Relaxed structures from a DFT study of the fcc Cu(001) / hcp Ru(10-10) junction

They can include metastable forms and reference structures, such as a clean host or a free molecule. Learned potentials proposed many of the starting structures, and made any amorphous part.

The stack (Cu78Ru60), relaxed in r2SCAN under constraints:
138
Lattice="8.054 0 0 -2.5514 8.6594 0 0 0 37" pbc="T T F"
Cu 4.027 0 6.5
Cu 1.599 0.787 6.5
Cu 7.224 1.574 6.5
Cu 4.796 2.362 6.5
Cu 2.367 3.149 6.5
Cu -0.061 3.936 6.5
Cu 5.564 4.723 6.5
Cu 3.136 5.511 6.5
Cu 0.707 6.298 6.5
Cu -1.721 7.085 6.5
Cu 3.904 7.872 6.5
Cu 0 0 8.298
Cu 5.626 0.787 8.298
Cu 3.197 1.574 8.298
Cu 0.769 2.362 8.298
Cu 6.394 3.149 8.298
Cu 3.966 3.936 8.298
Cu 1.537 4.723 8.298
Cu -0.891 5.511 8.298
Cu 4.734 6.298 8.298
Cu 2.306 7.085 8.298
Cu -0.123 7.872 8.298
Cu 4.027 0 10.095
Cu 1.599 0.787 10.095
Cu 7.224 1.574 10.095
Cu 4.796 2.362 10.095
Cu 2.367 3.149 10.095
Cu -0.061 3.936 10.095
Cu 5.564 4.723 10.095
Cu 3.136 5.511 10.095
Cu 0.707 6.298 10.095
Cu -1.721 7.085 10.095
Cu 3.904 7.872 10.095
Cu 8.034 0.001 11.912
Cu 5.608 0.782 11.88
Cu 3.171 1.565 11.886
Cu 0.769 2.362 11.899
Cu 6.421 3.159 11.886
Cu 3.984 3.941 11.88
Cu 1.557 4.722 11.912
Cu -0.862 5.511 11.919
Cu 4.754 6.299 11.896
Cu 2.287 7.083 11.896
Cu -0.152 7.872 11.919
Cu 4.796 2.361 13.603
Cu 3.937 0.023 13.716
Cu 1.517 0.804 13.739
Cu 7.192 1.6 13.687
Cu 2.4 3.123 13.686
Cu 0.021 3.92 13.74
Cu 5.655 4.7 13.716
Cu 3.234 5.505 13.683
Cu 0.753 6.313 13.735
Cu -1.767 7.069 13.735
Cu 3.806 7.877 13.683
Cu 1.804 4.729 15.42
Cu 5.237 8.653 15.42
Cu 5.405 0.965 15.456
Cu 4.187 3.758 15.455
Cu -0.738 5.504 15.52
Cu -0.275 7.879 15.52
Cu 3.055 1.631 15.551
Cu 6.537 3.092 15.552
Cu 4.734 6.208 15.592
Cu 2.307 7.174 15.592
Cu 0.769 2.362 15.686
Cu 3.59 0.136 17.31
Cu 0.938 0.33 17.347
Cu 0.602 4.393 17.347
Cu 6.004 4.588 17.31
Cu 3.401 4.777 17.363
Cu 3.642 8.606 17.364
Cu 4.797 2.362 17.761
Cu -0.659 2.292 17.872
Cu 2.199 2.433 17.872
Cu -0.505 6.692 17.868
Cu 2.056 6.663 17.991
Cu 4.987 6.721 17.992
Ru 2.119 0.197 19.52
Ru 4.788 0.217 19.521
Ru 7.479 0.204 19.526
Ru -0.577 4.528 19.52
Ru 2.117 4.521 19.526
Ru 4.808 4.508 19.521
Ru 0.771 2.362 20.23
Ru 3.458 2.362 20.245
Ru 6.138 2.362 20.245
Ru 3.522 6.692 20.249
Ru -1.838 6.693 20.275
Ru 0.829 6.691 20.275
Ru 0.752 0.202 21.786
Ru 3.434 0.201 21.795
Ru 6.118 0.2 21.786
Ru 0.79 4.523 21.787
Ru 3.479 4.524 21.786
Ru 6.162 4.523 21.795
Ru -0.571 2.358 22.539
Ru 2.114 2.366 22.539
Ru 4.798 2.362 22.549
Ru 2.181 6.689 22.544
Ru 4.865 6.695 22.544
Ru -0.504 6.692 22.558
Ru 2.084 0.201 24.134
Ru 4.767 0.196 24.133
Ru 7.453 0.198 24.131
Ru -0.54 4.524 24.134
Ru 2.145 4.527 24.131
Ru 4.83 4.529 24.133
Ru 0.772 2.362 24.911
Ru 3.457 2.364 24.91
Ru 6.141 2.361 24.91
Ru -1.846 6.693 24.914
Ru 0.839 6.691 24.914
Ru 3.523 6.692 24.915
Ru 0.739 0.197 26.466
Ru 3.424 0.197 26.466
Ru 6.109 0.197 26.466
Ru 0.806 4.527 26.466
Ru 3.491 4.527 26.466
Ru 6.175 4.527 26.466
Ru -0.57 2.362 27.247
Ru 2.115 2.362 27.247
Ru 4.8 2.362 27.247
Ru -0.503 6.692 27.247
Ru 2.182 6.692 27.247
Ru 4.866 6.692 27.247
Ru 2.082 0.197 28.803
Ru 4.766 0.197 28.803
Ru 7.451 0.197 28.803
Ru -0.536 4.527 28.803
Ru 2.148 4.527 28.803
Ru 4.833 4.527 28.803
Ru 0.773 2.362 29.584
Ru 3.457 2.362 29.584
Ru 6.142 2.362 29.584
Ru -1.845 6.692 29.584
Ru 0.839 6.692 29.584
Ru 3.524 6.692 29.584

The stack (Cu77Ru60), relaxed in r2SCAN under constraints:
137
Lattice="8.054 0 0 -2.5514 8.6594 0 0 0 37" pbc="T T F"
Cu 4.027 0 6.5
Cu 1.599 0.787 6.5
Cu 7.224 1.574 6.5
Cu 4.796 2.362 6.5
Cu 2.367 3.149 6.5
Cu -0.061 3.936 6.5
Cu 5.564 4.723 6.5
Cu 3.136 5.511 6.5
Cu 0.707 6.298 6.5
Cu -1.721 7.085 6.5
Cu 3.904 7.872 6.5
Cu 0 0 8.298
Cu 5.626 0.787 8.298
Cu 3.197 1.574 8.298
Cu 0.769 2.362 8.298
Cu 6.394 3.149 8.298
Cu 3.966 3.936 8.298
Cu 1.537 4.723 8.298
Cu -0.891 5.511 8.298
Cu 4.734 6.298 8.298
Cu 2.306 7.085 8.298
Cu -0.123 7.872 8.298
Cu 4.027 0 10.095
Cu 1.599 0.787 10.095
Cu 7.224 1.574 10.095
Cu 4.796 2.362 10.095
Cu 2.367 3.149 10.095
Cu -0.061 3.936 10.095
Cu 5.564 4.723 10.095
Cu 3.136 5.511 10.095
Cu 0.707 6.298 10.095
Cu -1.721 7.085 10.095
Cu 3.904 7.872 10.095
Cu 5.61 0.782 11.895
Cu 3.195 1.572 11.895
Cu 0.769 2.361 11.894
Cu 6.398 3.15 11.895
Cu 3.983 3.94 11.895
Cu 1.553 4.73 11.892
Cu -0.891 5.514 11.896
Cu 4.731 6.295 11.902
Cu 2.31 7.086 11.902
Cu -0.124 7.867 11.895
Cu 5.486 8.651 11.892
Cu 3.999 0.002 13.716
Cu 1.57 0.77 13.666
Cu 7.194 1.557 13.671
Cu 4.798 2.361 13.692
Cu 2.4 3.164 13.669
Cu -0.032 3.949 13.669
Cu 5.594 4.717 13.719
Cu 3.178 5.508 13.72
Cu 0.731 6.301 13.692
Cu -1.749 7.079 13.693
Cu 3.863 7.874 13.723
Cu 0.773 2.357 15.364
Cu 7.922 0.019 15.522
Cu 3.147 1.608 15.45
Cu 6.45 3.108 15.46
Cu 1.673 4.705 15.515
Cu -0.757 5.512 15.487
Cu 4.784 6.304 15.524
Cu 2.247 7.074 15.522
Cu -0.262 7.868 15.485
Cu 5.538 0.833 15.556
Cu 4.06 3.888 15.556
Cu 3.749 0.03 17.147
Cu 1.347 0.922 17.189
Cu 0.201 3.806 17.172
Cu 5.837 4.687 17.154
Cu 3.317 5.491 17.319
Cu 3.715 7.885 17.304
Cu 7.099 1.709 17.412
Cu 2.511 3.016 17.384
Cu 0.739 6.252 17.481
Cu -1.769 7.128 17.466
Cu 4.798 2.34 17.593
Ru 2.131 0.047 19.292
Ru 7.525 0.119 19.283
Ru 4.832 0.212 19.293
Ru 4.739 4.437 19.291
Ru 2.049 4.543 19.283
Ru -0.611 4.593 19.294
Ru 0.761 2.324 19.916
Ru 3.422 2.333 19.974
Ru 6.149 2.318 19.979
Ru 3.512 6.655 19.979
Ru -1.876 6.655 20.055
Ru 0.843 6.652 20.063
Ru 0.753 0.167 21.538
Ru 3.441 0.178 21.537
Ru 6.129 0.172 21.538
Ru 0.767 4.481 21.54
Ru 3.445 4.477 21.537
Ru 6.132 4.47 21.538
Ru -0.575 2.317 22.277
Ru 2.096 2.331 22.277
Ru 4.786 2.325 22.282
Ru 2.177 6.647 22.296
Ru -0.517 6.654 22.308
Ru 4.846 6.661 22.294
Ru 2.078 0.165 23.884
Ru 4.76 0.16 23.883
Ru 7.444 0.162 23.881
Ru -0.557 4.484 23.884
Ru 2.131 4.487 23.881
Ru 4.815 4.489 23.883
Ru 0.761 2.324 24.659
Ru 3.445 2.325 24.652
Ru 6.13 2.324 24.652
Ru -1.859 6.655 24.66
Ru 0.828 6.653 24.66
Ru 3.512 6.654 24.666
Ru 0.728 0.159 26.211
Ru 3.413 0.159 26.211
Ru 6.097 0.159 26.211
Ru 0.795 4.489 26.211
Ru 3.479 4.489 26.211
Ru 6.164 4.489 26.211
Ru -0.581 2.324 26.992
Ru 2.104 2.324 26.992
Ru 4.788 2.324 26.992
Ru -0.514 6.653 26.992
Ru 2.17 6.653 26.992
Ru 4.855 6.653 26.992
Ru 2.07 0.159 28.547
Ru 4.755 0.159 28.547
Ru 7.44 0.159 28.547
Ru -0.548 4.489 28.547
Ru 2.137 4.489 28.547
Ru 4.822 4.489 28.547
Ru 0.761 2.324 29.329
Ru 3.446 2.324 29.329
Ru 6.131 2.324 29.329
Ru -1.857 6.653 29.329
Ru 0.828 6.653 29.329
Ru 3.513 6.653 29.329

The stack (Cu77Ru60), relaxed in r2SCAN under constraints:
137
Lattice="8.054 0 0 -2.5514 8.6594 0 0 0 37" pbc="T T F"
Cu 4.027 0 6.5
Cu 1.599 0.787 6.5
Cu 7.224 1.574 6.5
Cu 4.796 2.362 6.5
Cu 2.367 3.149 6.5
Cu -0.061 3.936 6.5
Cu 5.564 4.723 6.5
Cu 3.136 5.511 6.5
Cu 0.707 6.298 6.5
Cu -1.721 7.085 6.5
Cu 3.904 7.872 6.5
Cu 0 0 8.298
Cu 5.626 0.787 8.298
Cu 3.197 1.574 8.298
Cu 0.769 2.362 8.298
Cu 6.394 3.149 8.298
Cu 3.966 3.936 8.298
Cu 1.537 4.723 8.298
Cu -0.891 5.511 8.298
Cu 4.734 6.298 8.298
Cu 2.306 7.085 8.298
Cu -0.123 7.872 8.298
Cu 4.027 0 10.095
Cu 1.599 0.787 10.095
Cu 7.224 1.574 10.095
Cu 4.796 2.362 10.095
Cu 2.367 3.149 10.095
Cu -0.061 3.936 10.095
Cu 5.564 4.723 10.095
Cu 3.136 5.511 10.095
Cu 0.707 6.298 10.095
Cu -1.721 7.085 10.095
Cu 3.904 7.872 10.095
Cu 0.013 0.006 11.893
Cu 5.623 0.787 11.899
Cu 3.194 1.572 11.901
Cu 0.772 2.362 11.902
Cu 6.389 3.142 11.894
Cu 3.947 3.928 11.892
Cu 1.524 4.718 11.895
Cu -0.892 5.507 11.895
Cu 4.735 6.296 11.894
Cu 2.312 7.085 11.895
Cu -0.104 7.874 11.894
Cu 1.642 0.786 13.711
Cu 7.236 1.575 13.689
Cu 4.757 2.354 13.696
Cu 2.326 3.153 13.727
Cu -0.09 3.934 13.708
Cu 5.533 4.703 13.663
Cu 3.11 5.494 13.678
Cu 0.719 6.296 13.691
Cu -1.685 7.098 13.666
Cu 3.934 7.878 13.679
Cu 1.508 8.648 13.724
Cu -0.932 5.532 15.43
Cu 4.753 6.281 15.375
Cu 5.742 0.788 15.492
Cu 3.222 1.575 15.527
Cu 0.688 2.348 15.515
Cu 6.239 3.143 15.481
Cu 3.837 3.964 15.539
Cu 2.372 7.035 15.487
Cu -2.404 8.648 15.495
Cu 1.456 4.768 15.55
Cu -0.017 7.821 15.555
Cu -0.356 3.959 17.132
Cu 4.188 7.775 17.137
Cu 5.331 4.861 17.229
Cu 1.729 8.618 17.179
Cu 2.155 3.161 17.268
Cu -1.545 6.952 17.33
Cu 1.752 0.759 17.353
Cu 4.705 2.398 17.433
Cu 7.221 1.538 17.51
Cu 3.053 5.671 17.49
Cu 0.715 6.182 17.592
Ru 6.045 3.808 19.289
Ru 3.381 3.919 19.285
Ru 0.681 3.967 19.299
Ru 0.59 8.212 19.287
Ru -2.092 8.34 19.283
Ru 3.3 8.323 19.297
Ru 4.677 6.091 19.927
Ru 1.922 1.767 19.988
Ru 4.586 1.76 20.033
Ru -0.725 6.101 19.963
Ru 1.995 6.089 19.993
Ru 7.297 1.76 20.081
Ru -0.707 3.944 21.541
Ru 1.985 3.942 21.542
Ru 4.663 3.935 21.538
Ru -0.698 8.247 21.537
Ru 1.984 8.238 21.54
Ru 4.678 8.247 21.543
Ru 0.585 1.757 22.302
Ru 3.256 1.767 22.291
Ru 5.94 1.765 22.309
Ru 0.637 6.096 22.285
Ru 3.335 6.085 22.281
Ru 6.007 6.097 22.28
Ru 0.616 3.929 23.887
Ru 3.299 3.929 23.882
Ru 5.986 3.932 23.885
Ru -2.015 8.254 23.884
Ru 0.67 8.257 23.884
Ru 3.352 8.253 23.887
Ru 1.919 1.761 24.668
Ru 4.601 1.764 24.664
Ru 7.288 1.761 24.662
Ru -0.7 6.093 24.657
Ru 1.985 6.092 24.653
Ru 4.67 6.091 24.661
Ru -0.732 3.926 26.213
Ru 1.952 3.926 26.213
Ru 4.637 3.926 26.213
Ru -0.666 8.256 26.213
Ru 2.019 8.256 26.213
Ru 4.704 8.256 26.213
Ru 0.577 1.761 26.994
Ru 3.261 1.761 26.994
Ru 5.946 1.761 26.994
Ru 0.643 6.091 26.994
Ru 3.328 6.091 26.994
Ru 6.013 6.091 26.994
Ru 0.61 3.926 28.549
Ru 3.295 3.926 28.549
Ru 5.979 3.926 28.549
Ru -2.008 8.256 28.549
Ru 0.676 8.256 28.549
Ru 3.361 8.256 28.549
Ru 1.919 1.761 29.331
Ru 4.604 1.761 29.331
Ru 7.288 1.761 29.331
Ru -0.699 6.091 29.331
Ru 1.986 6.091 29.331
Ru 4.67 6.091 29.331

The stack (Cu76Ru60), relaxed in r2SCAN under constraints:
136
Lattice="8.054 0 0 -2.5514 8.6594 0 0 0 37" pbc="T T F"
Cu 4.027 0 6.5
Cu 1.599 0.787 6.5
Cu 7.224 1.574 6.5
Cu 4.796 2.362 6.5
Cu 2.367 3.149 6.5
Cu -0.061 3.936 6.5
Cu 5.564 4.723 6.5
Cu 3.136 5.511 6.5
Cu 0.707 6.298 6.5
Cu -1.721 7.085 6.5
Cu 3.904 7.872 6.5
Cu 0 0 8.298
Cu 5.626 0.787 8.298
Cu 3.197 1.574 8.298
Cu 0.769 2.362 8.298
Cu 6.394 3.149 8.298
Cu 3.966 3.936 8.298
Cu 1.537 4.723 8.298
Cu -0.891 5.511 8.298
Cu 4.734 6.298 8.298
Cu 2.306 7.085 8.298
Cu -0.123 7.872 8.298
Cu 4.027 0 10.095
Cu 1.599 0.787 10.095
Cu 7.224 1.574 10.095
Cu 4.796 2.362 10.095
Cu 2.367 3.149 10.095
Cu -0.061 3.936 10.095
Cu 5.564 4.723 10.095
Cu 3.136 5.511 10.095
Cu 0.707 6.298 10.095
Cu -1.721 7.085 10.095
Cu 3.904 7.872 10.095
Cu 0.007 0.003 11.894
Cu 5.618 0.78 11.905
Cu 3.201 1.573 11.903
Cu 0.775 2.364 11.903
Cu 6.383 3.144 11.892
Cu 3.943 3.933 11.895
Cu 1.526 4.725 11.902
Cu -0.889 5.51 11.889
Cu 4.731 6.299 11.891
Cu 2.315 7.086 11.902
Cu -0.1 7.874 11.891
Cu 1.65 0.78 13.691
Cu 7.219 1.574 13.669
Cu 4.75 2.359 13.704
Cu 2.334 3.156 13.731
Cu -0.095 3.943 13.695
Cu 5.535 4.712 13.659
Cu 3.116 5.505 13.696
Cu 0.722 6.318 13.701
Cu -1.688 7.093 13.659
Cu 3.932 7.864 13.708
Cu 1.512 8.641 13.746
Cu -0.928 5.574 15.424
Cu 4.775 6.235 15.419
Cu -2.386 8.649 15.441
Cu 5.728 0.797 15.493
Cu 3.18 1.556 15.517
Cu 0.655 2.342 15.476
Cu 6.249 3.167 15.46
Cu 1.468 4.773 15.499
Cu 3.892 3.983 15.558
Cu 2.382 7.03 15.568
Cu -0.035 7.822 15.613
Cu 2.155 3.163 17.133
Cu -0.371 4.001 17.097
Cu 4.274 7.813 17.085
Cu 4.253 0.009 17.234
Cu 4.684 2.409 17.304
Cu 1.661 0.724 17.397
Cu 7.214 1.582 17.447
Cu 3.24 5.565 17.536
Cu 0.691 6.138 17.469
Cu 5.891 5.741 17.596
Ru 0.6 3.462 19.224
Ru 5.979 3.533 19.159
Ru 3.287 3.556 19.243
Ru 3.229 7.828 19.229
Ru -2.107 7.885 19.162
Ru 0.557 7.889 19.255
Ru 4.551 1.368 19.918
Ru -0.752 5.707 19.886
Ru 1.911 5.698 19.93
Ru 4.614 5.68 19.918
Ru 1.86 1.365 19.966
Ru 7.22 1.368 19.991
Ru -0.783 3.541 21.462
Ru 1.913 3.542 21.48
Ru 4.603 3.541 21.472
Ru -0.752 7.85 21.478
Ru 4.631 7.844 21.452
Ru 1.932 7.85 21.482
Ru 0.514 1.366 22.232
Ru 3.204 1.361 22.223
Ru 5.882 1.365 22.224
Ru 0.577 5.697 22.228
Ru 3.267 5.694 22.228
Ru 5.954 5.688 22.219
Ru 0.552 3.53 23.817
Ru 3.24 3.527 23.816
Ru 5.923 3.529 23.815
Ru -2.076 7.856 23.817
Ru 0.609 7.859 23.817
Ru 3.298 7.859 23.817
Ru 1.859 1.364 24.595
Ru 4.543 1.363 24.599
Ru 7.227 1.364 24.596
Ru -0.761 5.693 24.595
Ru 1.924 5.694 24.59
Ru 4.61 5.694 24.591
Ru -0.793 3.528 26.146
Ru 1.892 3.528 26.146
Ru 4.577 3.528 26.146
Ru -0.726 7.858 26.146
Ru 1.958 7.858 26.146
Ru 4.643 7.858 26.146
Ru 0.516 1.363 26.928
Ru 3.201 1.363 26.928
Ru 5.886 1.363 26.928
Ru 0.583 5.693 26.928
Ru 3.267 5.693 26.928
Ru 5.952 5.693 26.928
Ru 0.549 3.528 28.483
Ru 3.234 3.528 28.483
Ru 5.919 3.528 28.483
Ru -2.069 7.858 28.483
Ru 0.616 7.858 28.483
Ru 3.301 7.858 28.483
Ru 1.859 1.363 29.264
Ru 4.543 1.363 29.264
Ru 7.228 1.363 29.264
Ru -0.76 5.693 29.264
Ru 1.925 5.693 29.264
Ru 4.61 5.693 29.264

The stack (Cu79Ru60), relaxed in r2SCAN under constraints:
139
Lattice="8.054 0 0 -2.5514 8.6594 0 0 0 37" pbc="T T F"
Cu 4.027 0 6.5
Cu 1.599 0.787 6.5
Cu 7.224 1.574 6.5
Cu 4.796 2.362 6.5
Cu 2.367 3.149 6.5
Cu -0.061 3.936 6.5
Cu 5.564 4.723 6.5
Cu 3.136 5.511 6.5
Cu 0.707 6.298 6.5
Cu -1.721 7.085 6.5
Cu 3.904 7.872 6.5
Cu 0 0 8.298
Cu 5.626 0.787 8.298
Cu 3.197 1.574 8.298
Cu 0.769 2.362 8.298
Cu 6.394 3.149 8.298
Cu 3.966 3.936 8.298
Cu 1.537 4.723 8.298
Cu -0.891 5.511 8.298
Cu 4.734 6.298 8.298
Cu 2.306 7.085 8.298
Cu -0.123 7.872 8.298
Cu 4.027 0 10.095
Cu 1.599 0.787 10.095
Cu 7.224 1.574 10.095
Cu 4.796 2.362 10.095
Cu 2.367 3.149 10.095
Cu -0.061 3.936 10.095
Cu 5.564 4.723 10.095
Cu 3.136 5.511 10.095
Cu 0.707 6.298 10.095
Cu -1.721 7.085 10.095
Cu 3.904 7.872 10.095
Cu 8.027 0.016 11.902
Cu 5.584 0.785 11.895
Cu 3.173 1.558 11.889
Cu 0.763 2.37 11.879
Cu 6.408 3.147 11.881
Cu 3.992 3.954 11.888
Cu 1.577 4.734 11.917
Cu -0.852 5.502 11.915
Cu 4.75 6.302 11.907
Cu 2.291 7.086 11.927
Cu -0.143 7.872 11.922
Cu 4.762 2.366 13.638
Cu 2.426 3.142 13.643
Cu 1.465 0.871 13.728
Cu 7.137 1.627 13.71
Cu 0.038 3.862 13.721
Cu 5.689 4.665 13.711
Cu 0.775 6.273 13.742
Cu -1.735 7.094 13.692
Cu 3.823 7.916 13.674
Cu 3.299 5.539 13.786
Cu 1.307 8.652 13.791
Cu 7.7 0.105 15.506
Cu 5.283 0.947 15.472
Cu 4.213 3.819 15.538
Cu 1.859 4.562 15.451
Cu -0.657 5.341 15.485
Cu 2.989 1.744 15.585
Cu 5.189 6.146 15.638
Cu -0.611 8.085 15.61
Cu 6.47 3.046 15.696
Cu 0.705 2.404 15.757
Cu 3.257 7.295 15.981
Cu 1.108 6.716 16.19
Cu 3.564 0.329 17.402
Cu 6.101 4.759 17.447
Cu 3.443 5.032 17.401
Cu 6.263 0.522 17.528
Cu 0.887 0.588 17.484
Cu 0.711 4.677 17.491
Cu 4.793 2.625 17.902
Cu 2.233 2.687 17.961
Cu -0.529 6.953 18.036
Cu 4.941 7.034 18.038
Cu -0.559 2.638 18.054
Cu 2.273 7.025 18.226
Ru 2.155 0.503 19.645
Ru 2.178 4.826 19.649
Ru 4.851 4.828 19.631
Ru 4.822 0.531 19.666
Ru 7.522 0.504 19.679
Ru -0.521 4.834 19.661
Ru 0.821 2.67 20.369
Ru 3.5 2.675 20.372
Ru 6.18 2.675 20.376
Ru -1.801 6.998 20.394
Ru 0.877 6.998 20.403
Ru 3.579 6.998 20.415
Ru 0.798 0.507 21.924
Ru 3.474 0.51 21.926
Ru 6.16 0.51 21.925
Ru 0.842 4.831 21.916
Ru 3.529 4.831 21.921
Ru 6.206 4.833 21.921
Ru -0.526 2.67 22.669
Ru 2.159 2.673 22.674
Ru 4.842 2.67 22.679
Ru -0.46 6.997 22.686
Ru 2.225 6.998 22.679
Ru 4.913 7.002 22.691
Ru 2.128 0.506 24.268
Ru 4.811 0.504 24.267
Ru 7.499 0.508 24.267
Ru -0.495 4.832 24.264
Ru 2.192 4.835 24.264
Ru 4.876 4.834 24.267
Ru 0.817 2.671 25.043
Ru 3.501 2.67 25.044
Ru 6.185 2.669 25.043
Ru -1.801 6.999 25.048
Ru 0.882 6.998 25.048
Ru 3.568 7 25.047
Ru 0.783 0.504 26.598
Ru 3.468 0.504 26.598
Ru 6.153 0.504 26.598
Ru 0.85 4.834 26.598
Ru 3.535 4.834 26.598
Ru 6.219 4.834 26.598
Ru -0.526 2.669 27.38
Ru 2.159 2.669 27.38
Ru 4.844 2.669 27.38
Ru -0.459 6.999 27.38
Ru 2.226 6.999 27.38
Ru 4.91 6.999 27.38
Ru 2.126 0.504 28.935
Ru 4.811 0.504 28.935
Ru 7.495 0.504 28.935
Ru -0.492 4.834 28.935
Ru 2.192 4.834 28.935
Ru 4.877 4.834 28.935
Ru 0.817 2.669 29.716
Ru 3.501 2.669 29.716
Ru 6.186 2.669 29.716
Ru -1.801 6.999 29.716
Ru 0.883 6.999 29.716
Ru 3.568 6.999 29.716

One of the parted halves (Cu77), relaxed in r2SCAN with the first 33 atoms held:
77
Lattice="8.054 0 0 -2.5514 8.6594 0 0 0 37" pbc="T T F"
Cu 4.027 0 6.5
Cu 1.599 0.787 6.5
Cu 7.224 1.574 6.5
Cu 4.796 2.362 6.5
Cu 2.367 3.149 6.5
Cu -0.061 3.936 6.5
Cu 5.564 4.723 6.5
Cu 3.136 5.511 6.5
Cu 0.707 6.298 6.5
Cu -1.721 7.085 6.5
Cu 3.904 7.872 6.5
Cu 0 0 8.298
Cu 5.626 0.787 8.298
Cu 3.197 1.574 8.298
Cu 0.769 2.362 8.298
Cu 6.394 3.149 8.298
Cu 3.966 3.936 8.298
Cu 1.537 4.723 8.298
Cu -0.891 5.511 8.298
Cu 4.734 6.298 8.298
Cu 2.306 7.085 8.298
Cu -0.123 7.872 8.298
Cu 4.027 0 10.095
Cu 1.599 0.787 10.095
Cu 7.224 1.574 10.095
Cu 4.796 2.362 10.095
Cu 2.367 3.149 10.095
Cu -0.061 3.936 10.095
Cu 5.564 4.723 10.095
Cu 3.136 5.511 10.095
Cu 0.707 6.298 10.095
Cu -1.721 7.085 10.095
Cu 3.904 7.872 10.095
Cu 0 0.001 11.898
Cu 5.625 0.788 11.899
Cu 3.197 1.575 11.899
Cu 0.769 2.362 11.898
Cu 6.394 3.149 11.898
Cu 3.965 3.937 11.899
Cu 1.537 4.724 11.899
Cu -0.892 5.511 11.899
Cu 4.734 6.299 11.898
Cu 2.305 7.086 11.898
Cu -0.123 7.872 11.899
Cu 4.027 0.002 13.701
Cu 1.598 0.788 13.701
Cu 7.224 1.576 13.701
Cu 4.796 2.363 13.701
Cu 2.366 3.15 13.701
Cu -0.062 3.937 13.7
Cu 5.564 4.724 13.701
Cu 3.136 5.512 13.701
Cu 0.707 6.299 13.701
Cu -1.722 7.087 13.701
Cu 3.904 7.874 13.701
Cu -0.001 0.001 15.51
Cu 5.626 0.789 15.51
Cu 3.197 1.577 15.509
Cu 0.768 2.363 15.509
Cu 6.394 3.15 15.51
Cu 3.966 3.938 15.51
Cu 1.537 4.725 15.509
Cu -0.892 5.512 15.509
Cu 4.734 6.299 15.51
Cu 2.306 7.086 15.509
Cu -0.124 7.874 15.509
Cu 4.026 0.001 17.25
Cu 1.598 0.789 17.25
Cu 7.224 1.575 17.252
Cu 4.795 2.363 17.252
Cu 2.367 3.15 17.251
Cu -0.061 3.937 17.251
Cu 5.564 4.725 17.253
Cu 3.134 5.512 17.251
Cu 0.706 6.299 17.25
Cu -1.722 7.087 17.252
Cu 3.903 7.873 17.252

One of the parted halves (Ru60), relaxed in r2SCAN with the first 24 atoms held:
60
Lattice="8.054 0 0 -2.5514 8.6594 0 0 0 37" pbc="T T F"
Ru 0.739 0.197 26.466
Ru 3.424 0.197 26.466
Ru 6.109 0.197 26.466
Ru 0.806 4.527 26.466
Ru 3.491 4.527 26.466
Ru 6.175 4.527 26.466
Ru -0.57 2.362 27.247
Ru 2.115 2.362 27.247
Ru 4.8 2.362 27.247
Ru -0.503 6.692 27.247
Ru 2.182 6.692 27.247
Ru 4.866 6.692 27.247
Ru 2.082 0.197 28.803
Ru 4.766 0.197 28.803
Ru 7.451 0.197 28.803
Ru -0.536 4.527 28.803
Ru 2.148 4.527 28.803
Ru 4.833 4.527 28.803
Ru 0.773 2.362 29.584
Ru 3.457 2.362 29.584
Ru 6.142 2.362 29.584
Ru -1.845 6.692 29.584
Ru 0.839 6.692 29.584
Ru 3.524 6.692 29.584
Ru 2.079 0.197 19.579
Ru 4.764 0.196 19.579
Ru 7.448 0.196 19.58
Ru -0.539 4.525 19.578
Ru 2.146 4.527 19.579
Ru 4.83 4.526 19.579
Ru 0.771 2.363 20.24
Ru 3.456 2.363 20.24
Ru 6.14 2.363 20.24
Ru -1.847 6.692 20.24
Ru 0.837 6.692 20.24
Ru 3.522 6.692 20.24
Ru 0.737 0.198 21.784
Ru 3.422 0.198 21.784
Ru 6.107 0.198 21.784
Ru 0.804 4.528 21.784
Ru 3.489 4.528 21.784
Ru 6.174 4.528 21.784
Ru -0.572 2.362 22.548
Ru 2.113 2.362 22.548
Ru 4.798 2.362 22.548
Ru -0.505 6.691 22.548
Ru 2.18 6.691 22.548
Ru 4.865 6.691 22.547
Ru 2.08 0.197 24.138
Ru 4.765 0.197 24.138
Ru 7.45 0.197 24.138
Ru -0.538 4.527 24.138
Ru 2.147 4.527 24.138
Ru 4.832 4.526 24.138
Ru 0.772 2.362 24.91
Ru 3.456 2.362 24.91
Ru 6.141 2.362 24.91
Ru -1.846 6.692 24.91
Ru 0.838 6.692 24.91
Ru 3.523 6.692 24.91

One of the parted halves (Ru60, net moment 6.6 μB), relaxed in r2SCAN with the first 24 atoms held:
60
Lattice="8.054 0 0 -2.5514 8.6594 0 0 0 37" pbc="T T F"
Ru 0.739 0.197 26.466
Ru 3.424 0.197 26.466
Ru 6.109 0.197 26.466
Ru 0.806 4.527 26.466
Ru 3.491 4.527 26.466
Ru 6.175 4.527 26.466
Ru -0.57 2.362 27.247
Ru 2.115 2.362 27.247
Ru 4.8 2.362 27.247
Ru -0.503 6.692 27.247
Ru 2.182 6.692 27.247
Ru 4.866 6.692 27.247
Ru 2.082 0.197 28.803
Ru 4.766 0.197 28.803
Ru 7.451 0.197 28.803
Ru -0.536 4.527 28.803
Ru 2.148 4.527 28.803
Ru 4.833 4.527 28.803
Ru 0.773 2.362 29.584
Ru 3.457 2.362 29.584
Ru 6.142 2.362 29.584
Ru -1.845 6.692 29.584
Ru 0.839 6.692 29.584
Ru 3.524 6.692 29.584
Ru 2.079 0.197 19.572
Ru 4.764 0.196 19.573
Ru 7.449 0.196 19.572
Ru -0.539 4.525 19.571
Ru 2.146 4.529 19.572
Ru 4.831 4.525 19.572
Ru 0.772 2.363 20.246
Ru 3.456 2.363 20.246
Ru 6.141 2.364 20.246
Ru -1.846 6.693 20.246
Ru 0.837 6.692 20.246
Ru 3.524 6.693 20.246
Ru 0.737 0.199 21.785
Ru 3.422 0.198 21.785
Ru 6.108 0.198 21.785
Ru 0.805 4.528 21.785
Ru 3.489 4.528 21.785
Ru 6.173 4.528 21.785
Ru -0.571 2.362 22.55
Ru 2.114 2.362 22.549
Ru -0.505 6.691 22.55
Ru 2.18 6.691 22.549
Ru 4.865 6.691 22.55
Ru 4.798 2.361 22.55
Ru 2.081 0.197 24.136
Ru 4.765 0.197 24.136
Ru 7.45 0.197 24.135
Ru -0.537 4.527 24.136
Ru 2.147 4.527 24.135
Ru 4.832 4.527 24.136
Ru 0.772 2.363 24.91
Ru 3.457 2.363 24.91
Ru 6.141 2.362 24.91
Ru -1.846 6.692 24.911
Ru 0.839 6.692 24.91
Ru 3.523 6.692 24.91
